Relaxed surfaces of MoTeSe (C2/m)

Miller indices refer to the conventional cell with roughly a = 14.9 Å, b = 3.3 Å, c = 6.3 Å, beta = 114.3°. A slab's termination, or an adsorbate's site, needn't be the most stable one. Unless it was free, the lattice is the bulk crystal's, which may come from another functional.

A (100) slab (4 Mo, 4 Se and 4 Te atoms), relaxed in r2SCAN+rVV10:
12
Lattice="3.3302 0 0 0 6.2855 0 0 0 25.0592" pbc="T T F"
Se 0 2.151 7.278
Te 1.665 5.22 7.584
Mo 1.665 2.774 9.03
Mo 0 0.538 9.219
Te 0 4.378 10.66
Se 1.665 1.161 10.97
Se 1.665 5.339 14.089
Te 0 2.122 14.399
Mo 0 5.963 15.84
Mo 1.665 3.727 16.029
Te 1.665 1.281 17.475
Se 0 4.35 17.781
